Relaxed crystal structures

PmCl2F (C2/c), relaxed in r2SCAN:
{"group": "C2/c", "cell": {"a": 9.039, "b": 5.971, "c": 6.987, "beta": 109.49}, "sites": [["Pm", "4e", 0, 0.2335, 0.25], ["Cl", "8f", 0.1896, 0.469, 0.609], ["F", "4a", 0, 0, 0]]}

BeClF (P212121), relaxed in r2SCAN:
{"group": "P2_12_12_1", "cell": {"a": 4.593, "b": 5.648, "c": 7.614}, "sites": [["Be", "4a", 0.0001, 0.2991, 0.6101], ["Cl", "4a", 0.8286, 0.1228, 0.8203], ["F", "4a", 0.7505, 0.3383, 0.477]]}

Be4Cl3F5 (P1), relaxed in r2SCAN:
{"group": "P1", "cell": {"a": 4.853, "b": 5.219, "c": 7.711, "alpha": 98.18, "beta": 87.09, "gamma": 89.35}, "sites": [["Be", "1a", 0.03, 0.33, 0.635], ["Be", "1a", 0.5165, 0.7796, 0.1109], ["Be", "1a", 0.0392, 0.7899, 0.894], ["Be", "1a", 0.4729, 0.25, 0.366], ["Cl", "1a", 0.8457, 0.0859, 0.7863], ["Cl", "1a", 0.3159, 0.4608, 0.1869], ["Cl", "1a", 0.7421, 0.4919, 0.4952], ["F", "1a", 0.144, 0.5649, 0.7523], ["F", "1a", 0.5828, 0.9895, 0.2663], ["F", "1a", 0.247, 0.1896, 0.5026], ["F", "1a", 0.7918, 0.7013, 1.006], ["F", "1a", 0.2904, 0.8824, -0.0002]]}

Be5Cl6F4 (I-4), relaxed in r2SCAN:
{"group": "I-4", "cell": {"a": 7.737, "c": 11.667}, "sites": [["Be", "2c", 0, 0.5, 0.25], ["Be", "8g", 0.0524, 0.2056, 0.099], ["Cl", "4e", 0, 0, 0.2031], ["Cl", "8g", 0.2641, 0.158, 0], ["F", "8g", 0.0906, 0.3625, 0.1745]]}
